Relaxed structures from a DFT study of HBr adsorbed on hydroxylated wurtzite ZnO(10-10), with 3.0 terminal OH, 3.0 bridging OH and 3.0 H2O per nm²

They can include metastable forms and reference structures, such as a clean host or a free molecule. Learned potentials proposed many of the starting structures, and made any amorphous part.

A slab (BrH33O80Zn64), relaxed in r2SCAN+rVV10 with the first 88 atoms held:
178
Lattice="12.9027 0 0 0 10.3924 0 0 0 31" pbc="T T F"
H 1.854 4.167 5.003
H 8.318 4.17 5.008
H 1.847 9.373 5
H 8.319 9.37 5.009
H 6.069 4.037 5.57
H 12.515 4.037 5.569
H 6.075 9.238 5.571
H 12.517 9.236 5.568
O 1.286 4.003 5.761
O 5.088 4.026 5.765
O 7.744 4.007 5.762
O 11.533 4.026 5.764
O 1.282 9.206 5.76
O 5.092 9.226 5.764
O 7.747 9.205 5.763
O 11.533 9.224 5.76
H 4.942 3.122 6.176
H 11.389 3.121 6.174
H 4.946 8.321 6.171
H 11.388 8.32 6.169
H 1.544 2.453 6.562
H 7.999 2.456 6.565
H 1.546 7.647 6.561
H 8.002 7.651 6.565
O 4.84 1.925 7.349
O 11.291 1.925 7.347
Zn 1.596 5.087 7.326
Zn 8.048 5.091 7.327
O 4.841 7.121 7.347
O 11.292 7.121 7.347
Zn 1.595 10.286 7.326
Zn 8.048 10.287 7.33
Zn 4.858 0.016 7.388
Zn 11.307 0.016 7.384
O 1.598 1.899 7.387
O 8.049 1.902 7.389
Zn 4.857 5.213 7.388
Zn 11.308 5.212 7.388
O 1.599 7.095 7.386
O 8.051 7.097 7.39
Zn 3.285 2.573 8.286
Zn 6.37 2.577 8.334
Zn 9.738 2.574 8.288
Zn 12.822 2.575 8.333
O 3.223 4.545 8.29
O 9.675 4.546 8.292
Zn 3.287 7.769 8.285
Zn 6.372 7.772 8.333
Zn 9.739 7.77 8.288
Zn 12.823 7.772 8.332
O 3.223 9.742 8.289
O 9.676 9.742 8.292
O 0.008 4.541 8.365
O 6.46 4.542 8.366
O 0.007 9.737 8.365
O 6.46 9.737 8.367
O 3.217 1.942 10.145
O 9.669 1.943 10.146
O 3.217 7.139 10.144
O 9.669 7.139 10.147
O 0 1.941 10.18
O 6.451 1.942 10.181
Zn 0.002 5.164 10.217
Zn 3.221 5.161 10.169
Zn 6.453 5.164 10.218
Zn 9.673 5.161 10.171
O 0 7.138 10.18
O 6.451 7.138 10.181
Zn 0.001 10.359 10.217
Zn 3.221 10.357 10.169
Zn 6.452 10.36 10.218
Zn 9.673 10.357 10.171
Zn 1.617 2.58 11.08
Zn 4.825 2.575 11.082
Zn 8.068 2.58 11.08
Zn 11.278 2.576 11.082
O 1.624 4.546 11.136
O 4.824 4.545 11.131
O 8.075 4.546 11.136
O 11.277 4.545 11.132
Zn 1.617 7.777 11.079
Zn 4.826 7.771 11.081
Zn 8.068 7.777 11.08
Zn 11.279 7.772 11.082
O 1.623 9.742 11.136
O 4.824 9.74 11.131
O 8.075 9.743 11.136
O 11.276 9.74 11.132
O 1.604 1.963 12.955
O 4.843 1.963 12.965
O 8.042 1.963 12.957
O 11.291 1.959 12.952
Zn 1.599 5.196 12.984
Zn 4.843 5.182 12.984
Zn 8.066 5.194 12.986
Zn 11.288 5.188 12.985
O 1.596 7.165 12.952
O 4.84 7.158 12.959
O 8.052 7.162 12.95
O 11.29 7.16 12.957
Zn 1.607 10.388 12.984
Zn 4.839 10.385 12.979
Zn 8.07 10.387 12.986
Zn 11.294 10.379 12.985
Zn 3.218 2.588 13.885
Zn 6.449 2.582 13.933
Zn 9.668 2.588 13.878
Zn 12.896 2.583 13.909
O 0 4.56 13.923
O 3.215 4.556 13.886
O 6.459 4.555 13.916
O 9.672 4.559 13.905
Zn 3.213 7.779 13.876
Zn 6.454 7.772 13.911
Zn 9.668 7.782 13.891
Zn 12.895 7.777 13.919
O 0.008 9.755 13.926
O 3.225 9.756 13.913
O 6.45 9.754 13.92
O 9.677 9.756 13.905
Zn 3.203 0.032 15.733
O 3.21 1.97 15.749
O 9.659 1.971 15.719
Zn 3.274 5.184 15.73
O 9.65 7.15 15.728
O 3.19 7.158 15.724
Zn 6.471 0.01 15.751
Zn 9.776 0.013 15.755
O 6.436 1.961 15.827
O 12.895 1.959 15.777
Zn 6.412 5.178 15.777
Zn 9.745 5.188 15.759
Zn 12.822 5.191 15.783
O 6.463 7.158 15.784
O 12.89 7.162 15.792
Zn 12.827 10.381 15.786
O 4.813 9.658 16.612
Zn 4.814 2.643 16.73
Zn 11.265 2.629 16.71
O 1.609 4.519 16.688
O 8.07 4.51 16.706
O 11.283 4.535 16.728
O 4.831 4.556 16.669
Zn 4.824 7.66 16.709
Zn 11.251 7.819 16.711
O 1.614 9.705 16.715
O 8.096 9.701 16.653
O 11.293 9.725 16.73
Zn 1.592 2.526 16.765
Zn 8.083 2.507 16.807
Zn 1.601 7.695 16.779
Zn 8.072 7.709 16.804
H 1.655 5.08 17.513
H 8.111 5.071 17.531
H 8.136 10.216 17.502
H 1.646 10.274 17.535
H 4.996 9.86 17.578
H 11.235 0.553 17.939
H 4.685 5.644 17.92
H 11.174 5.736 17.931
O 1.859 1.413 18.316
O 8.509 1.427 18.312
O 11.091 1.459 18.331
O 1.895 6.588 18.322
O 4.55 6.55 18.332
O 8.372 6.597 18.332
O 11.02 6.64 18.327
H 10.099 1.46 18.532
H 3.573 6.585 18.54
H 10.034 6.646 18.523
H 3.423 1.719 18.616
O 4.393 1.987 18.558
H 4.925 1.247 18.939
H 7.867 1.305 19.022
H 1.261 1.56 19.054
H 1.338 6.749 19.088
H 7.829 6.83 19.092
Br 6.031 9.759 19.388

A slab (BrH33O80Zn64), relaxed in r2SCAN+rVV10 with the first 88 atoms held:
178
Lattice="12.9027 0 0 0 10.3924 0 0 0 31" pbc="T T F"
H 1.854 4.167 5.003
H 8.318 4.17 5.008
H 1.847 9.373 5
H 8.319 9.37 5.009
H 6.069 4.037 5.57
H 12.515 4.037 5.569
H 6.075 9.238 5.571
H 12.517 9.236 5.568
O 1.286 4.003 5.761
O 5.088 4.026 5.765
O 7.744 4.007 5.762
O 11.533 4.026 5.764
O 1.282 9.206 5.76
O 5.092 9.226 5.764
O 7.747 9.205 5.763
O 11.533 9.224 5.76
H 4.942 3.122 6.176
H 11.389 3.121 6.174
H 4.946 8.321 6.171
H 11.388 8.32 6.169
H 1.544 2.453 6.562
H 7.999 2.456 6.565
H 1.546 7.647 6.561
H 8.002 7.651 6.565
O 4.84 1.925 7.349
O 11.291 1.925 7.347
Zn 1.596 5.087 7.326
Zn 8.048 5.091 7.327
O 4.841 7.121 7.347
O 11.292 7.121 7.347
Zn 1.595 10.286 7.326
Zn 8.048 10.287 7.33
Zn 4.858 0.016 7.388
Zn 11.307 0.016 7.384
O 1.598 1.899 7.387
O 8.049 1.902 7.389
Zn 4.857 5.213 7.388
Zn 11.308 5.212 7.388
O 1.599 7.095 7.386
O 8.051 7.097 7.39
Zn 3.285 2.573 8.286
Zn 6.37 2.577 8.334
Zn 9.738 2.574 8.288
Zn 12.822 2.575 8.333
O 3.223 4.545 8.29
O 9.675 4.546 8.292
Zn 3.287 7.769 8.285
Zn 6.372 7.772 8.333
Zn 9.739 7.77 8.288
Zn 12.823 7.772 8.332
O 3.223 9.742 8.289
O 9.676 9.742 8.292
O 0.008 4.541 8.365
O 6.46 4.542 8.366
O 0.007 9.737 8.365
O 6.46 9.737 8.367
O 3.217 1.942 10.145
O 9.669 1.943 10.146
O 3.217 7.139 10.144
O 9.669 7.139 10.147
O 0 1.941 10.18
O 6.451 1.942 10.181
Zn 0.002 5.164 10.217
Zn 3.221 5.161 10.169
Zn 6.453 5.164 10.218
Zn 9.673 5.161 10.171
O 0 7.138 10.18
O 6.451 7.138 10.181
Zn 0.001 10.359 10.217
Zn 3.221 10.357 10.169
Zn 6.452 10.36 10.218
Zn 9.673 10.357 10.171
Zn 1.617 2.58 11.08
Zn 4.825 2.575 11.082
Zn 8.068 2.58 11.08
Zn 11.278 2.576 11.082
O 1.624 4.546 11.136
O 4.824 4.545 11.131
O 8.075 4.546 11.136
O 11.277 4.545 11.132
Zn 1.617 7.777 11.079
Zn 4.826 7.771 11.081
Zn 8.068 7.777 11.08
Zn 11.279 7.772 11.082
O 1.623 9.742 11.136
O 4.824 9.74 11.131
O 8.075 9.743 11.136
O 11.276 9.74 11.132
Zn 1.601 -0.001 12.984
O 1.598 1.968 12.952
O 4.842 1.962 12.959
O 8.053 1.966 12.95
O 11.291 1.963 12.956
Zn 1.609 5.192 12.983
Zn 4.841 5.189 12.98
Zn 8.072 5.191 12.985
Zn 11.295 5.183 12.985
O 1.606 7.159 12.955
O 4.845 7.159 12.964
O 8.044 7.159 12.957
O 11.294 7.155 12.952
Zn 4.844 10.379 12.984
Zn 8.068 10.39 12.987
Zn 11.289 10.384 12.985
Zn 3.215 2.583 13.876
Zn 6.456 2.576 13.912
Zn 9.669 2.586 13.891
Zn 12.896 2.58 13.918
O 0.01 4.558 13.924
O 3.227 4.56 13.913
O 6.452 4.558 13.921
O 9.678 4.559 13.904
Zn 3.221 7.784 13.884
Zn 6.451 7.778 13.933
Zn 9.67 7.785 13.877
Zn 12.899 7.78 13.909
O 0.001 9.756 13.923
O 3.216 9.752 13.886
O 6.46 9.751 13.915
O 9.673 9.756 13.905
O 3.193 1.961 15.724
O 9.652 1.954 15.729
Zn 3.208 5.229 15.733
O 3.214 7.167 15.748
O 9.664 7.168 15.718
Zn 3.277 10.38 15.73
O 6.467 1.962 15.786
O 12.892 1.966 15.791
Zn 6.477 5.206 15.753
Zn 9.777 5.21 15.755
Zn 12.832 5.185 15.784
O 6.439 7.157 15.826
O 12.9 7.155 15.777
Zn 6.416 10.374 15.776
Zn 9.748 10.385 15.76
Zn 12.824 10.388 15.784
O 4.818 4.461 16.61
Zn 4.827 2.463 16.71
Zn 11.254 2.624 16.71
O 1.617 4.509 16.714
O 8.101 4.505 16.655
O 11.297 4.53 16.728
Zn 4.819 7.839 16.729
Zn 11.269 7.824 16.707
O 1.612 9.714 16.688
O 8.073 9.704 16.704
O 11.286 9.731 16.728
O 4.834 9.752 16.669
Zn 1.604 2.499 16.779
Zn 8.075 2.514 16.809
Zn 1.596 7.722 16.764
Zn 8.087 7.701 16.808
H 8.145 5.024 17.503
H 1.651 5.078 17.534
H 1.658 10.277 17.512
H 8.116 10.265 17.529
H 5.003 4.663 17.576
H 4.688 0.446 17.918
H 11.18 0.541 17.931
H 11.238 5.744 17.932
O 1.895 1.391 18.321
O 4.552 1.352 18.332
O 8.379 1.396 18.332
O 11.026 1.446 18.327
O 1.868 6.61 18.316
O 8.511 6.621 18.312
O 11.101 6.65 18.328
H 3.575 1.386 18.54
H 10.04 1.45 18.523
H 10.112 6.655 18.536
H 3.43 6.913 18.615
O 4.4 7.181 18.556
H 4.932 6.442 18.937
H 7.87 6.507 19.025
H 1.337 1.552 19.086
H 7.837 1.624 19.094
H 1.27 6.756 19.055
Br 6.035 4.562 19.385

A slab (BrH33O80Zn64), relaxed in r2SCAN+rVV10 with the first 88 atoms held:
178
Lattice="12.9027 0 0 0 10.3924 0 0 0 31" pbc="T T F"
H 1.854 4.167 5.003
H 8.318 4.17 5.008
H 1.847 9.373 5
H 8.319 9.37 5.009
H 6.069 4.037 5.57
H 12.515 4.037 5.569
H 6.075 9.238 5.571
H 12.517 9.236 5.568
O 1.286 4.003 5.761
O 5.088 4.026 5.765
O 7.744 4.007 5.762
O 11.533 4.026 5.764
O 1.282 9.206 5.76
O 5.092 9.226 5.764
O 7.747 9.205 5.763
O 11.533 9.224 5.76
H 4.942 3.122 6.176
H 11.389 3.121 6.174
H 4.946 8.321 6.171
H 11.388 8.32 6.169
H 1.544 2.453 6.562
H 7.999 2.456 6.565
H 1.546 7.647 6.561
H 8.002 7.651 6.565
O 4.84 1.925 7.349
O 11.291 1.925 7.347
Zn 1.596 5.087 7.326
Zn 8.048 5.091 7.327
O 4.841 7.121 7.347
O 11.292 7.121 7.347
Zn 1.595 10.286 7.326
Zn 8.048 10.287 7.33
Zn 4.858 0.016 7.388
Zn 11.307 0.016 7.384
O 1.598 1.899 7.387
O 8.049 1.902 7.389
Zn 4.857 5.213 7.388
Zn 11.308 5.212 7.388
O 1.599 7.095 7.386
O 8.051 7.097 7.39
Zn 3.285 2.573 8.286
Zn 6.37 2.577 8.334
Zn 9.738 2.574 8.288
Zn 12.822 2.575 8.333
O 3.223 4.545 8.29
O 9.675 4.546 8.292
Zn 3.287 7.769 8.285
Zn 6.372 7.772 8.333
Zn 9.739 7.77 8.288
Zn 12.823 7.772 8.332
O 3.223 9.742 8.289
O 9.676 9.742 8.292
O 0.008 4.541 8.365
O 6.46 4.542 8.366
O 0.007 9.737 8.365
O 6.46 9.737 8.367
O 3.217 1.942 10.145
O 9.669 1.943 10.146
O 3.217 7.139 10.144
O 9.669 7.139 10.147
O 0 1.941 10.18
O 6.451 1.942 10.181
Zn 0.002 5.164 10.217
Zn 3.221 5.161 10.169
Zn 6.453 5.164 10.218
Zn 9.673 5.161 10.171
O 0 7.138 10.18
O 6.451 7.138 10.181
Zn 0.001 10.359 10.217
Zn 3.221 10.357 10.169
Zn 6.452 10.36 10.218
Zn 9.673 10.357 10.171
Zn 1.617 2.58 11.08
Zn 4.825 2.575 11.082
Zn 8.068 2.58 11.08
Zn 11.278 2.576 11.082
O 1.624 4.546 11.136
O 4.824 4.545 11.131
O 8.075 4.546 11.136
O 11.277 4.545 11.132
Zn 1.617 7.777 11.079
Zn 4.826 7.771 11.081
Zn 8.068 7.777 11.08
Zn 11.279 7.772 11.082
O 1.623 9.742 11.136
O 4.824 9.74 11.131
O 8.075 9.743 11.136
O 11.276 9.74 11.132
O 1.596 1.97 12.949
O 8.055 1.961 12.95
Zn 1.597 0.001 12.977
O 4.845 1.958 12.957
O 11.29 1.963 12.953
Zn 1.61 5.204 12.976
Zn 4.854 5.202 12.973
Zn 8.062 5.195 12.987
Zn 11.281 5.189 12.984
O 1.619 7.168 12.963
O 4.852 7.167 12.972
O 8.034 7.16 12.963
O 11.277 7.16 12.96
Zn 4.85 10.371 12.987
Zn 8.065 10.379 12.992
Zn 11.285 10.383 12.98
Zn 3.217 2.589 13.852
Zn 6.46 2.566 13.91
Zn 9.668 2.592 13.882
Zn 12.893 2.585 13.907
O 6.445 4.55 13.936
O 0.009 4.561 13.904
O 3.234 4.566 13.9
O 9.668 4.565 13.913
Zn 3.237 7.792 13.91
Zn 9.65 7.771 13.918
Zn 12.894 7.785 13.891
O 9.679 9.744 13.891
O 0 9.76 13.916
O 3.209 9.758 13.875
O 6.459 9.752 13.927
Zn 6.454 7.777 13.973
Zn 3.259 0.005 15.71
O 3.187 1.988 15.709
O 9.67 1.952 15.716
Zn 3.227 5.253 15.697
Zn 9.768 10.378 15.739
O 6.462 1.957 15.79
O 12.896 1.969 15.78
Zn 6.493 5.224 15.756
Zn 9.747 5.211 15.769
Zn 12.824 5.195 15.753
O 3.251 7.186 15.783
O 9.617 7.166 15.766
O 12.897 7.162 15.761
Zn 6.409 10.347 15.805
Zn 12.82 10.39 15.773
O 6.438 7.155 15.861
O 8.113 9.708 16.645
Zn 4.818 2.469 16.67
Zn 11.259 2.626 16.701
O 1.628 4.528 16.681
O 4.831 4.476 16.685
O 8.066 4.476 16.697
O 11.299 4.531 16.706
Zn 1.6 7.731 16.732
Zn 11.253 7.82 16.693
O 1.604 9.727 16.684
O 11.297 9.728 16.728
O 4.788 9.786 16.657
Zn 1.597 2.517 16.755
Zn 8.093 2.485 16.781
Zn 4.869 7.882 16.865
Zn 8.032 7.711 16.972
H 4.763 4.95 17.539
H 1.617 5.09 17.503
H 8.197 5.06 17.522
H 8.14 10.233 17.489
H 1.66 10.277 17.509
H 11.2 0.537 17.912
H 11.326 5.73 17.894
H 4.74 0.532 18.018
O 1.929 1.446 18.321
O 8.427 1.403 18.322
O 11.055 1.441 18.319
O 8.589 6.382 18.304
O 1.774 6.622 18.316
O 11.171 6.625 18.315
O 4.558 1.45 18.365
O 4.293 6.533 18.375
H 10.07 1.444 18.522
H 3.566 1.452 18.531
H 3.281 6.594 18.542
H 10.177 6.572 18.5
H 1.152 6.783 19.03
H 7.83 1.451 19.073
H 1.357 1.597 19.079
H 8.08 6.591 19.097
H 4.789 6.938 19.114
Br 6.444 8.568 19.186

A slab (BrH33O80Zn64), relaxed in r2SCAN+rVV10 with the first 88 atoms held:
178
Lattice="12.9027 0 0 0 10.3924 0 0 0 31" pbc="T T F"
H 1.854 4.167 5.003
H 8.318 4.17 5.008
H 1.847 9.373 5
H 8.319 9.37 5.009
H 6.069 4.037 5.57
H 12.515 4.037 5.569
H 6.075 9.238 5.571
H 12.517 9.236 5.568
O 1.286 4.003 5.761
O 5.088 4.026 5.765
O 7.744 4.007 5.762
O 11.533 4.026 5.764
O 1.282 9.206 5.76
O 5.092 9.226 5.764
O 7.747 9.205 5.763
O 11.533 9.224 5.76
H 4.942 3.122 6.176
H 11.389 3.121 6.174
H 4.946 8.321 6.171
H 11.388 8.32 6.169
H 1.544 2.453 6.562
H 7.999 2.456 6.565
H 1.546 7.647 6.561
H 8.002 7.651 6.565
O 4.84 1.925 7.349
O 11.291 1.925 7.347
Zn 1.596 5.087 7.326
Zn 8.048 5.091 7.327
O 4.841 7.121 7.347
O 11.292 7.121 7.347
Zn 1.595 10.286 7.326
Zn 8.048 10.287 7.33
Zn 4.858 0.016 7.388
Zn 11.307 0.016 7.384
O 1.598 1.899 7.387
O 8.049 1.902 7.389
Zn 4.857 5.213 7.388
Zn 11.308 5.212 7.388
O 1.599 7.095 7.386
O 8.051 7.097 7.39
Zn 3.285 2.573 8.286
Zn 6.37 2.577 8.334
Zn 9.738 2.574 8.288
Zn 12.822 2.575 8.333
O 3.223 4.545 8.29
O 9.675 4.546 8.292
Zn 3.287 7.769 8.285
Zn 6.372 7.772 8.333
Zn 9.739 7.77 8.288
Zn 12.823 7.772 8.332
O 3.223 9.742 8.289
O 9.676 9.742 8.292
O 0.008 4.541 8.365
O 6.46 4.542 8.366
O 0.007 9.737 8.365
O 6.46 9.737 8.367
O 3.217 1.942 10.145
O 9.669 1.943 10.146
O 3.217 7.139 10.144
O 9.669 7.139 10.147
O 0 1.941 10.18
O 6.451 1.942 10.181
Zn 0.002 5.164 10.217
Zn 3.221 5.161 10.169
Zn 6.453 5.164 10.218
Zn 9.673 5.161 10.171
O 0 7.138 10.18
O 6.451 7.138 10.181
Zn 0.001 10.359 10.217
Zn 3.221 10.357 10.169
Zn 6.452 10.36 10.218
Zn 9.673 10.357 10.171
Zn 1.617 2.58 11.08
Zn 4.825 2.575 11.082
Zn 8.068 2.58 11.08
Zn 11.278 2.576 11.082
O 1.624 4.546 11.136
O 4.824 4.545 11.131
O 8.075 4.546 11.136
O 11.277 4.545 11.132
Zn 1.617 7.777 11.079
Zn 4.826 7.771 11.081
Zn 8.068 7.777 11.08
Zn 11.279 7.772 11.082
O 1.623 9.742 11.136
O 4.824 9.74 11.131
O 8.075 9.743 11.136
O 11.276 9.74 11.132
O 1.602 7.157 12.948
O 8.047 7.167 12.949
Zn 8.062 0.008 12.976
Zn 11.306 0.006 12.974
O 1.582 1.963 12.962
O 4.824 1.963 12.958
O 8.072 1.972 12.964
O 11.304 1.971 12.972
Zn 1.613 5.183 12.992
Zn 4.832 5.187 12.979
Zn 8.049 5.197 12.977
Zn 11.302 5.176 12.988
O 4.837 7.16 12.952
O 11.297 7.155 12.957
Zn 1.609 10.391 12.987
Zn 4.828 10.385 12.982
Zn 3.197 2.575 13.916
Zn 6.442 2.59 13.888
Zn 9.689 2.595 13.912
O 3.227 4.548 13.89
O 0.007 4.556 13.928
O 6.451 4.565 13.914
O 9.661 4.562 13.875
Zn 0.008 7.762 13.912
Zn 3.216 7.788 13.881
Zn 6.441 7.78 13.905
Zn 9.668 7.786 13.852
O 12.896 9.746 13.937
O 3.215 9.761 13.911
O 6.459 9.756 13.9
O 9.686 9.763 13.9
Zn 0.002 2.581 13.975
Zn 9.677 0.058 15.697
Zn 3.316 5.182 15.739
Zn 9.711 5.201 15.711
O 3.218 7.148 15.714
O 9.637 7.184 15.707
Zn 6.371 10.391 15.748
Zn 0.041 0.027 15.758
Zn 3.295 0.014 15.768
O 3.166 1.97 15.764
O 6.446 1.965 15.755
O 9.704 1.992 15.785
Zn 12.858 5.149 15.806
Zn 6.367 5.194 15.771
O 0.008 7.153 15.79
O 6.443 7.164 15.778
O 12.889 1.958 15.862
O 1.661 4.511 16.644
Zn 8.05 2.535 16.728
Zn 4.804 2.622 16.691
O 4.845 4.53 16.727
O 8.053 4.531 16.682
O 11.238 4.588 16.659
Zn 11.267 7.667 16.67
Zn 4.808 7.821 16.701
O 1.616 9.673 16.695
O 4.847 9.726 16.703
O 8.077 9.724 16.677
O 11.281 9.674 16.683
Zn 1.64 7.682 16.779
Zn 8.047 7.714 16.752
Zn 11.322 2.683 16.876
Zn 1.585 2.512 16.969
H 1.688 5.039 17.486
H 8.109 5.081 17.507
H 11.208 10.148 17.537
H 1.75 10.26 17.519
H 8.061 10.288 17.497
H 4.878 0.531 17.889
H 4.748 5.734 17.916
H 11.185 5.736 18.024
O 2.146 1.182 18.3
O 4.727 1.425 18.312
O 8.209 1.422 18.31
O 1.974 6.597 18.318
O 4.601 6.638 18.319
O 8.375 6.643 18.318
O 10.728 1.326 18.38
O 11.001 6.654 18.366
H 3.734 1.374 18.5
H 9.716 1.39 18.544
H 3.615 6.641 18.52
H 10.008 6.655 18.53
H 7.578 1.581 19.017
H 1.632 1.386 19.092
H 11.222 1.723 19.124
H 1.38 6.651 19.072
H 7.804 6.795 19.076
Br 12.888 3.351 19.176

A slab (BrH33O80Zn64), relaxed in r2SCAN+rVV10 with the first 88 atoms held:
178
Lattice="12.9027 0 0 0 10.3924 0 0 0 31" pbc="T T F"
H 1.854 4.167 5.003
H 8.318 4.17 5.008
H 1.847 9.373 5
H 8.319 9.37 5.009
H 6.069 4.037 5.57
H 12.515 4.037 5.569
H 6.075 9.238 5.571
H 12.517 9.236 5.568
O 1.286 4.003 5.761
O 5.088 4.026 5.765
O 7.744 4.007 5.762
O 11.533 4.026 5.764
O 1.282 9.206 5.76
O 5.092 9.226 5.764
O 7.747 9.205 5.763
O 11.533 9.224 5.76
H 4.942 3.122 6.176
H 11.389 3.121 6.174
H 4.946 8.321 6.171
H 11.388 8.32 6.169
H 1.544 2.453 6.562
H 7.999 2.456 6.565
H 1.546 7.647 6.561
H 8.002 7.651 6.565
O 4.84 1.925 7.349
O 11.291 1.925 7.347
Zn 1.596 5.087 7.326
Zn 8.048 5.091 7.327
O 4.841 7.121 7.347
O 11.292 7.121 7.347
Zn 1.595 10.286 7.326
Zn 8.048 10.287 7.33
Zn 4.858 0.016 7.388
Zn 11.307 0.016 7.384
O 1.598 1.899 7.387
O 8.049 1.902 7.389
Zn 4.857 5.213 7.388
Zn 11.308 5.212 7.388
O 1.599 7.095 7.386
O 8.051 7.097 7.39
Zn 3.285 2.573 8.286
Zn 6.37 2.577 8.334
Zn 9.738 2.574 8.288
Zn 12.822 2.575 8.333
O 3.223 4.545 8.29
O 9.675 4.546 8.292
Zn 3.287 7.769 8.285
Zn 6.372 7.772 8.333
Zn 9.739 7.77 8.288
Zn 12.823 7.772 8.332
O 3.223 9.742 8.289
O 9.676 9.742 8.292
O 0.008 4.541 8.365
O 6.46 4.542 8.366
O 0.007 9.737 8.365
O 6.46 9.737 8.367
O 3.217 1.942 10.145
O 9.669 1.943 10.146
O 3.217 7.139 10.144
O 9.669 7.139 10.147
O 0 1.941 10.18
O 6.451 1.942 10.181
Zn 0.002 5.164 10.217
Zn 3.221 5.161 10.169
Zn 6.453 5.164 10.218
Zn 9.673 5.161 10.171
O 0 7.138 10.18
O 6.451 7.138 10.181
Zn 0.001 10.359 10.217
Zn 3.221 10.357 10.169
Zn 6.452 10.36 10.218
Zn 9.673 10.357 10.171
Zn 1.617 2.58 11.08
Zn 4.825 2.575 11.082
Zn 8.068 2.58 11.08
Zn 11.278 2.576 11.082
O 1.624 4.546 11.136
O 4.824 4.545 11.131
O 8.075 4.546 11.136
O 11.277 4.545 11.132
Zn 1.617 7.777 11.079
Zn 4.826 7.771 11.081
Zn 8.068 7.777 11.08
Zn 11.279 7.772 11.082
O 1.623 9.742 11.136
O 4.824 9.74 11.131
O 8.075 9.743 11.136
O 11.276 9.74 11.132
O 8.036 1.963 12.947
O 11.283 1.957 12.949
O 1.615 1.964 12.961
O 4.823 1.965 12.975
Zn 1.621 5.189 12.993
Zn 4.831 5.18 12.987
Zn 8.053 5.194 12.988
Zn 11.288 5.187 12.982
O 1.607 7.16 12.953
O 4.838 7.154 12.953
O 8.048 7.16 12.951
O 11.292 7.157 12.954
Zn 1.613 10.386 12.991
Zn 4.837 10.383 12.985
Zn 8.064 10.388 12.982
Zn 11.293 10.377 12.984
Zn 3.213 2.563 13.94
Zn 6.442 2.591 13.915
Zn 9.655 2.591 13.857
Zn 12.897 2.583 13.88
O 3.223 4.535 13.916
O 0.002 4.558 13.912
O 6.449 4.566 13.929
O 9.668 4.561 13.901
Zn -0.001 7.779 13.906
Zn 3.223 7.799 13.877
Zn 6.444 7.766 13.918
Zn 9.666 7.778 13.875
O 6.458 9.745 13.903
O 0.003 9.755 13.922
O 3.223 9.776 13.927
O 9.673 9.75 13.896
O 9.637 1.949 15.697
O 12.879 1.949 15.748
Zn 9.737 5.208 15.747
O 3.239 7.159 15.712
O 9.658 7.17 15.726
Zn 6.42 10.389 15.747
Zn 9.75 10.379 15.74
O 3.163 1.961 15.845
O 6.447 1.968 15.785
Zn 3.323 5.201 15.755
Zn 6.382 5.186 15.796
Zn 12.817 5.207 15.766
O 6.447 7.158 15.794
O 12.88 7.17 15.78
Zn 3.289 10.375 15.798
Zn 12.838 10.368 15.787
Zn 11.235 2.644 16.608
Zn 1.548 2.585 16.717
O 4.838 4.524 16.744
O 8.07 4.511 16.695
O 11.276 4.541 16.709
O 1.616 4.574 16.652
Zn 1.627 7.656 16.739
Zn 4.823 7.835 16.725
Zn 11.264 7.837 16.715
O 1.606 9.668 16.656
O 4.873 9.743 16.694
O 8.078 9.713 16.693
O 11.28 9.751 16.739
Zn 8.066 2.503 16.77
Zn 4.829 2.622 16.751
Zn 8.066 7.705 16.769
H 1.651 5.101 17.5
H 8.118 5.065 17.52
H 8.148 10.272 17.512
H 1.728 9.91 17.617
H 4.966 0.446 17.803
H 11.226 0.545 17.856
H 11.179 5.747 17.928
H 4.736 5.751 17.941
O 4.984 1.344 18.297
O 8.479 1.438 18.319
O 11.121 1.462 18.275
O 1.944 6.59 18.301
O 8.372 6.614 18.324
O 11.02 6.65 18.322
O 4.584 6.657 18.329
H 10.145 1.492 18.518
H 3.593 6.67 18.506
H 10.037 6.653 18.514
O 0.947 2.279 18.609
H -0.001 2.063 18.704
H 4.243 1.229 18.926
H 1.431 1.529 19.064
H 7.895 1.555 19.073
H 7.813 6.779 19.087
H 1.471 6.86 19.094
Br 2.466 10.185 19.607
